Relaxed structures from a DFT study of these cases:
- a Si dangling bond (backed by two Si and one O) with added Cl near the interface of La-doped HfO2/SiO2 on Si(001)
- a Si dangling bond (backed by two Si and one O) near the interface of La-doped HfO2/SiO2 on Si(001)

They can include metastable forms and reference structures, such as a clean host or a free molecule. Learned potentials proposed many of the starting structures, and made any amorphous part.

A periodic cell (ClH3Hf29La4O128Si122), relaxed in r2SCAN:
287
Lattice="10.8885 0 0 0 10.8885 0 -0.2157 0.2866 38.3443" pbc="T T T"
Si 7.339 1.489 0.135
Si 3.552 9.467 0.281
Si 6.403 6.548 0.381
Si 9.253 3.952 0.461
Si 4.256 4.313 0.543
Si 1.637 6.999 0.451
Si 9.953 10.042 0.476
Si 0.697 0.956 0.611
Si 5.516 2.598 1.5
Si 5.31 8.315 1.518
Si 10.865 8.199 1.633
Si 8.015 5.472 1.724
Si 2.5 0.019 1.777
Si 8.245 0.075 1.779
Si 10.75 2.766 1.824
Si 2.751 5.513 1.869
Si 4.03 1.394 2.945
Si 6.715 4.026 3.045
Si 9.439 6.867 2.986
Si 6.729 9.582 2.952
Si 1.3 4.13 3.091
Si 4.077 6.964 3.107
Si 9.432 1.463 3.242
Si 1.246 9.512 3.159
Si 5.362 0.037 4.35
Si 2.691 2.751 4.386
Si 5.394 5.483 4.389
Si 10.793 5.51 4.393
Si 8.079 8.219 4.357
Si 10.808 0.036 4.493
Si 8.043 2.792 4.529
Si 2.658 8.215 4.493
Si 1.328 1.401 5.793
Si 6.677 1.384 5.799
Si 4.008 4.142 5.755
Si 9.455 4.166 5.801
Si 1.271 6.837 5.794
Si 6.764 6.836 5.758
Si 4.03 9.597 5.789
Si 9.418 9.559 5.782
Si 5.341 2.78 7.143
Si 10.822 2.779 7.126
Si 2.639 5.473 7.133
Si 5.386 8.203 7.117
Si 10.803 8.219 7.139
Si 8.07 10.919 7.135
Si 8.109 5.513 7.169
Si 2.676 10.938 7.167
Si 4 1.428 8.529
Si 9.441 1.405 8.476
Si 1.286 4.126 8.502
Si 6.727 4.13 8.5
Si 4.012 6.845 8.48
Si 9.465 6.875 8.524
Si 1.291 9.569 8.509
Si 6.728 9.566 8.502
Si 10.829 0.081 9.847
Si 8.062 2.737 9.857
Si 2.617 2.767 9.877
Si -0.054 5.506 9.856
Si 5.367 5.494 9.86
Si 2.655 8.187 9.864
Si 8.091 8.227 9.867
Si 5.392 10.957 9.854
Si 9.46 4.108 11.145
Si 3.995 4.117 11.206
Si 6.737 6.856 11.222
Si 4.032 9.59 11.174
Si 9.45 9.626 11.183
Si 1.271 1.428 11.273
Si 6.698 1.412 11.295
Si 1.313 6.82 11.262
Si 8.097 5.413 12.502
Si 10.813 8.266 12.506
Si 5.259 2.766 12.649
Si 10.765 2.826 12.605
Si 2.67 5.404 12.635
Si 5.389 8.265 12.554
Si 2.703 10.937 12.557
Si 8.13 10.959 12.615
Si 9.481 6.81 13.764
Si 6.694 4.134 13.917
Si 4.051 6.862 13.873
Si 1.298 9.621 13.868
Si 9.423 1.49 14.013
Si 6.766 9.597 13.964
Si 3.9 1.4 14.107
Si 1.29 4.042 14.075
Si 0.309 0.446 15.11
Si 0.224 5.834 15.144
Si 7.938 7.899 15.111
Si 2.481 8.036 15.129
Si 5.632 5.773 15.217
Si 5.615 0.285 15.299
Si 7.769 2.606 15.338
Si 1.978 2.156 15.434
O 1.349 6.944 15.578
O 6.796 6.861 15.675
O 6.694 1.433 15.775
H 5.027 5.205 16.448
O 8.88 8.363 16.37
H 10.795 10.833 16.442
O 3.178 8.567 16.508
O 10.464 5.427 16.579
O 8.218 3.403 16.695
O 5.044 10.464 16.657
O 2.024 2.344 17.102
Si 3.79 9.766 17.39
O 2.633 10.819 17.7
Si 8.905 8.31 17.972
Si 8.138 3.956 18.214
Si 10.516 5.624 18.163
Si 1.908 1.24 18.325
O 7.237 5.299 18.364
O 7.422 7.968 18.506
O 9.425 9.739 18.466
O 0.359 0.818 18.631
O 9.881 7.101 18.574
O 9.621 4.4 18.723
O 1.111 5.591 18.8
O 4.317 9.154 18.794
O 7.513 2.791 19.118
O 5.188 6.689 19.097
Si 6.81 6.621 19.204
Si 10.304 10.677 19.46
O 2.583 1.675 19.724
Si 4.275 7.842 19.768
O 5.729 0.967 19.9
O 2.802 7.214 20.04
Si 2.05 5.77 20.108
O 3.212 4.65 20.155
Si 6.564 2.27 20.311
O 0.332 9.565 20.256
O 9.371 0.576 20.481
O 5.588 3.552 20.701
O 7.288 6.668 20.745
O 2.883 9.874 20.888
O 5.11 8.457 21.037
Hf 4.757 10.591 21.083
O 0.582 3.097 21.249
Si 4.269 4.285 21.331
O 1.056 5.661 21.412
La 9.933 7.406 21.483
Si 1.415 9.776 21.493
O 9.484 4.997 21.575
O 8.467 9.181 21.646
Hf 2.116 1.949 21.668
O 7.454 2.087 21.659
Si 0.039 4.41 21.974
O 4.922 5.558 22.086
O 1.079 0.301 22.238
Hf 8.366 0.274 22.158
O 3.933 0.945 22.334
Hf 6.789 8.29 22.327
O 3.449 3.413 22.411
O 1.084 8.54 22.433
O 6.313 10.4 22.39
La 7.333 4.586 22.511
O 7.833 6.804 23.151
O 9.635 0.553 23.589
O 0.002 4.15 23.558
O 2.645 6.81 23.691
O 10.22 7.416 23.76
O 5.294 8.131 23.832
O 1.956 1.988 23.931
Hf 4.489 6.369 23.922
O 5.791 2.598 24.07
Hf 4.001 1.788 24.204
O 7.575 9.121 24.336
Hf 1.155 7.866 24.444
O 6.21 5.179 24.476
Hf 0.484 0.808 24.568
O 1.362 9.911 24.946
Hf 8.645 7.481 24.973
O 4.169 10.831 25.004
Hf 5.869 9.743 25.246
Hf 10.717 4.299 25.523
O 0.799 6.04 25.451
O 8.998 5.486 25.573
O 10.384 2.172 25.741
Hf 5.989 3.692 25.789
O 4.182 5.854 25.859
O 4.204 2.697 26.17
O 9.858 8.473 26.24
O 2.256 7.934 26.3
O 7.701 2.991 26.406
O 4.815 8.686 26.562
Hf 2.78 9.881 26.556
O 6.665 10.919 26.629
O 1.882 0.883 26.705
O 1.533 3.995 26.806
Hf 2.322 5.938 26.787
O 7.432 7.407 26.816
Hf 5.397 6.874 27.346
Hf 9.161 1.996 27.436
O 6.32 5.052 27.362
O 9.881 4.108 27.534
Hf 8.306 5.469 27.541
O 9.685 10.923 27.723
Hf 3.176 2 27.809
O 4.064 10.912 27.934
Hf 9.013 8.805 27.991
O 3.798 5.971 28.291
O 1.083 6.144 28.406
O 1.726 9.575 28.407
Hf 6.145 0.367 28.513
O 9.243 6.827 28.687
O -0.146 2.154 28.804
Hf 0.672 4.07 28.809
O 7.612 1.796 28.937
O 5.038 2.148 29.036
O 7.412 9.624 29.008
O 2.516 3.404 29.149
Hf 0.354 11.072 29.142
O 5.78 7.246 29.284
O 8.037 4.664 29.429
O 10.351 9.178 29.482
O 2.269 0.94 29.567
Hf 1.149 7.749 29.697
O 3.212 8.034 29.811
Hf 3.249 10.054 29.964
Hf 6.7 3.311 30.121
O 5.254 10.238 30.133
Hf 4.133 6.193 30.238
O 5.105 4.451 30.521
Hf 6.469 8.652 30.614
O -0.055 4.663 30.654
O 2.179 5.809 30.842
Hf 9.085 5.912 30.813
O 8.106 7.638 30.892
O -0.169 7.168 31.025
La 3.588 2.372 31.139
O -0.08 0.546 31.152
O 1.499 9.266 31.186
O 6.112 2.028 31.638
O 1.189 2.928 31.725
O 5.119 7.46 31.735
O 7.864 4.283 31.837
Si 1.344 4.705 31.802
O 3.354 10.91 31.855
La 9.768 8.992 31.983
Si 0.068 1.807 32.163
O 9.457 2.353 32.291
O 7.248 9.631 32.422
O 2.944 4.325 32.553
O 9.255 6.56 32.931
Si 8.491 3.4 33.051
Hf 2.293 9.715 33.053
O 0.662 5.255 33.153
Si 6.033 1.989 33.262
Si 4.642 7.464 33.303
O 3.109 7.952 33.346
O 4.833 3.064 33.606
O 0.566 1.349 33.663
O 4.804 5.891 33.739
O 5.758 0.484 33.788
Si 3.987 4.477 33.781
Si 6.486 9.897 33.838
O 7.392 2.563 33.894
Si 10.142 5.623 33.872
O 0.303 9.751 33.866
O 9.329 4.237 34.128
O 5.519 8.597 34.077
O 3.079 10.66 34.619
Si 0.065 11.118 34.757
O 9.45 0.605 35.235
O 3.287 4.466 35.211
O 7.447 9.942 35.154
O 10.501 6.196 35.335
Si 2.637 0.411 36.005
O 2.784 2.026 36.013
O 1.012 11.028 36.067
Si 8.274 10.863 36.199
Si 2.51 3.583 36.304
O 0.959 4.059 36.287
Si 0.101 5.398 36.649
O 7.255 0.988 37.004
Cl 7.078 7.46 36.986
O 3.472 10.638 37.243
O 9.095 10.015 37.32
O 9.714 4.957 37.521
O 0.981 6.456 37.477
H 0.851 1.808 37.649
O 3.126 3.929 37.739
O 8.016 3.11 38.206
O 2.414 8.46 38.229
O 5.068 5.724 38.258

A periodic cell (ClH3Hf29La4O128Si122), relaxed in HSE06:
287
Lattice="10.8885 0 0 0 10.8885 0 -0.2157 0.2866 38.3443" pbc="T T T"
Si 7.339 1.489 0.16
Si 3.545 9.458 0.3
Si 6.402 6.546 0.405
Si 9.25 3.947 0.475
Si 1.629 6.999 0.474
Si 9.945 10.037 0.512
Si 0.688 0.943 0.644
Si 4.262 4.309 0.568
Si 5.521 2.593 1.52
Si 5.304 8.311 1.535
Si 8.018 5.47 1.74
Si 10.865 8.199 1.661
Si 8.239 0.076 1.804
Si 10.743 2.76 1.842
Si 2.499 10.9 1.797
Si 2.747 5.507 1.884
Si 4.03 1.39 2.958
Si 9.438 6.865 3.002
Si 6.722 9.579 2.966
Si 6.716 4.023 3.059
Si 1.296 4.125 3.104
Si 4.073 6.961 3.119
Si 1.246 9.51 3.179
Si 9.428 1.462 3.26
Si 5.358 0.034 4.361
Si 2.689 2.747 4.393
Si 5.393 5.48 4.394
Si 10.792 5.507 4.402
Si 8.075 8.217 4.364
Si 10.808 0.036 4.504
Si 8.04 2.791 4.543
Si 2.656 8.21 4.505
Si 1.327 1.4 5.798
Si 6.673 1.382 5.806
Si 4.006 4.141 5.756
Si 9.454 4.165 5.808
Si 1.268 6.834 5.8
Si 6.761 6.834 5.761
Si 4.028 9.594 5.795
Si 9.415 9.557 5.785
Si 5.337 2.779 7.142
Si 10.821 2.777 7.126
Si 2.639 5.471 7.132
Si 5.384 8.201 7.116
Si 10.8 8.218 7.137
Si 8.069 10.917 7.135
Si 8.107 5.513 7.169
Si 2.674 10.936 7.168
Si 3.998 1.428 8.525
Si 9.44 1.404 8.471
Si 1.284 4.125 8.497
Si 6.725 4.129 8.494
Si 4.01 6.843 8.475
Si 9.463 6.876 8.518
Si 1.289 9.568 8.504
Si 6.726 9.565 8.496
Si 10.828 0.081 9.837
Si 8.06 2.736 9.846
Si -0.056 5.507 9.843
Si 5.366 5.494 9.85
Si 5.392 10.958 9.842
Si 2.614 2.766 9.868
Si 2.653 8.186 9.854
Si 8.088 8.227 9.858
Si 9.459 4.11 11.127
Si 3.994 4.117 11.19
Si 1.311 6.82 11.248
Si 6.736 6.855 11.208
Si 4.03 9.591 11.156
Si 9.448 9.627 11.168
Si 1.268 1.428 11.261
Si 6.695 1.412 11.28
Si 8.098 5.413 12.483
Si 5.387 8.268 12.531
Si 10.809 8.265 12.486
Si 2.703 10.938 12.536
Si 5.256 2.765 12.628
Si 10.763 2.829 12.586
Si 2.669 5.405 12.614
Si 8.131 10.962 12.595
Si 9.481 6.809 13.746
Si 4.046 6.867 13.846
Si 1.294 9.624 13.838
Si 6.69 4.134 13.89
Si 6.766 9.599 13.936
Si 9.421 1.496 13.989
Si 1.293 4.042 14.048
Si 3.899 1.399 14.083
Si 0.313 0.455 15.075
Si 0.231 5.832 15.118
Si 7.93 7.899 15.081
Si 2.477 8.043 15.099
Si 5.625 5.774 15.181
Si 5.617 0.285 15.271
Si 7.763 2.609 15.312
Si 1.982 2.157 15.404
O 1.351 6.946 15.54
O 6.785 6.863 15.631
O 6.693 1.434 15.742
O 8.861 8.356 16.346
H 5.022 5.209 16.414
H -0.089 10.844 16.405
O 3.168 8.584 16.474
O 10.488 5.417 16.555
O 5.05 10.454 16.623
O 8.206 3.415 16.664
O 2.026 2.342 17.07
Si 3.795 9.768 17.36
O 2.658 10.836 17.678
Si 8.913 8.302 17.944
Si 10.522 5.62 18.137
Si 8.132 3.965 18.182
Si 1.914 1.245 18.299
O 7.24 5.31 18.351
O 9.45 9.726 18.424
O 9.887 7.095 18.539
O 7.441 7.971 18.506
O 0.371 0.802 18.594
O 9.614 4.402 18.69
O 1.109 5.591 18.784
O 4.315 9.151 18.763
O 7.495 2.801 19.076
O 5.2 6.703 19.084
Si 6.818 6.628 19.195
Si 10.312 10.669 19.422
O 2.565 1.685 19.705
Si 4.28 7.851 19.748
O 5.7 1.005 19.89
O 2.811 7.214 20.011
O 3.208 4.656 20.137
Si 2.052 5.777 20.085
O 0.327 9.567 20.243
Si 6.556 2.297 20.281
O 9.362 0.568 20.423
O 5.599 3.59 20.678
O 7.289 6.666 20.738
O 2.88 9.879 20.863
O 5.113 8.475 21.014
Hf 4.751 10.605 21.062
O 0.586 3.111 21.264
Si 4.268 4.299 21.309
O 1.061 5.676 21.39
La 9.941 7.423 21.5
Si 1.416 9.782 21.471
O 7.459 2.115 21.616
O 9.499 5.02 21.593
Hf 2.122 1.957 21.657
O 8.481 9.184 21.658
Si 0.054 4.429 21.979
Hf 8.367 0.294 22.108
O 4.903 5.576 22.066
O 1.078 0.306 22.213
O 3.918 0.923 22.343
Hf 6.787 8.315 22.329
O 6.334 10.414 22.327
O 3.471 3.403 22.378
La 7.324 4.635 22.449
O 1.088 8.553 22.419
O 7.821 6.815 23.154
O 9.623 0.583 23.547
O 0.036 4.18 23.562
O 2.645 6.823 23.697
O 10.215 7.462 23.763
O 5.291 8.138 23.824
O 1.957 1.983 23.912
Hf 4.485 6.374 23.917
O 5.795 2.501 24.1
Hf 3.994 1.748 24.222
O 7.553 9.122 24.339
O 6.169 5.116 24.424
Hf 1.158 7.889 24.438
Hf 0.462 0.819 24.527
Hf 8.643 7.494 24.979
O 1.342 9.938 24.951
O 4.168 10.802 25.029
Hf 5.868 9.723 25.29
Hf 10.723 4.319 25.525
O 0.79 6.071 25.453
O 9.001 5.501 25.578
O 10.396 2.173 25.735
Hf 6.013 3.649 25.764
O 4.178 5.902 25.86
O 4.217 2.691 26.18
O 2.235 7.963 26.295
O 9.824 8.494 26.257
O 7.727 2.985 26.409
O 4.809 8.67 26.587
Hf 2.774 9.897 26.573
O 1.923 0.891 26.728
O 6.666 10.896 26.665
O 1.523 4.041 26.802
Hf 2.317 5.972 26.785
O 7.422 7.399 26.815
O 6.32 5.041 27.326
Hf 9.181 1.998 27.445
Hf 5.397 6.859 27.357
O 9.886 4.111 27.537
Hf 8.301 5.462 27.539
Hf 3.217 1.983 27.838
O 9.692 10.929 27.758
Hf 9.016 8.806 28.018
O 4.079 10.893 27.965
O 3.792 5.979 28.296
O 1.09 6.16 28.414
O 1.736 9.579 28.439
Hf 6.16 0.35 28.548
O 9.231 6.822 28.694
O -0.127 2.159 28.803
Hf 0.69 4.078 28.801
O 7.617 1.797 28.945
O 7.418 9.61 29.041
O 5.046 2.127 29.066
O 2.524 3.393 29.145
Hf 0.361 11.078 29.172
O 5.782 7.229 29.304
O 8.025 4.666 29.428
O 10.361 9.177 29.502
O 2.282 0.938 29.589
Hf 1.157 7.755 29.717
O 3.214 8.028 29.849
Hf 3.257 10.052 29.986
Hf 6.702 3.307 30.136
Hf 4.134 6.184 30.244
O 5.264 10.215 30.159
O 5.101 4.438 30.523
Hf 6.472 8.629 30.642
O -0.044 4.653 30.654
Hf 9.094 5.907 30.808
O 2.186 5.781 30.851
O 8.116 7.63 30.912
O -0.167 7.158 31.027
O -0.084 0.552 31.172
La 3.583 2.378 31.155
O 1.5 9.267 31.211
O 6.101 2.032 31.652
O 1.19 2.92 31.749
O 7.872 4.278 31.835
Si 1.339 4.692 31.81
O 5.123 7.435 31.758
O 3.35 10.917 31.869
La 9.778 8.966 32.003
Si 0.065 1.806 32.188
O 9.46 2.359 32.316
O 7.271 9.613 32.452
O 2.941 4.313 32.573
O 9.272 6.57 32.943
Si 8.487 3.405 33.061
Hf 2.299 9.723 33.073
O 0.653 5.242 33.156
Si 6.032 1.986 33.274
Si 4.646 7.456 33.325
O 3.123 7.966 33.367
O 4.829 3.055 33.62
O 0.552 1.339 33.685
O 5.778 0.476 33.792
Si 3.982 4.466 33.8
O 4.79 5.884 33.765
O 7.385 2.574 33.9
Si 10.143 5.623 33.882
O 0.302 9.747 33.88
Si 6.5 9.888 33.858
O 9.312 4.251 34.137
O 5.532 8.588 34.087
O 3.071 10.672 34.641
Si 0.059 11.106 34.776
O 3.287 4.444 35.229
O 7.437 9.939 35.189
O 9.447 0.581 35.263
O 10.51 6.183 35.347
Si 2.626 0.406 36.03
O 2.769 2.018 36.057
O 1.005 11.019 36.085
Si 8.27 10.854 36.232
Si 2.514 3.578 36.333
O 0.969 4.065 36.327
Si 0.099 5.396 36.67
O 7.257 0.985 37.035
Cl 7.066 7.443 37.006
O 3.46 10.625 37.264
O 9.086 10.012 37.358
O 9.712 4.946 37.535
O 0.953 6.467 37.504
H 0.83 1.784 37.675
O 3.144 3.924 37.758
O 8.007 3.112 38.231
O 5.071 5.721 38.293
O 2.411 8.451 38.256
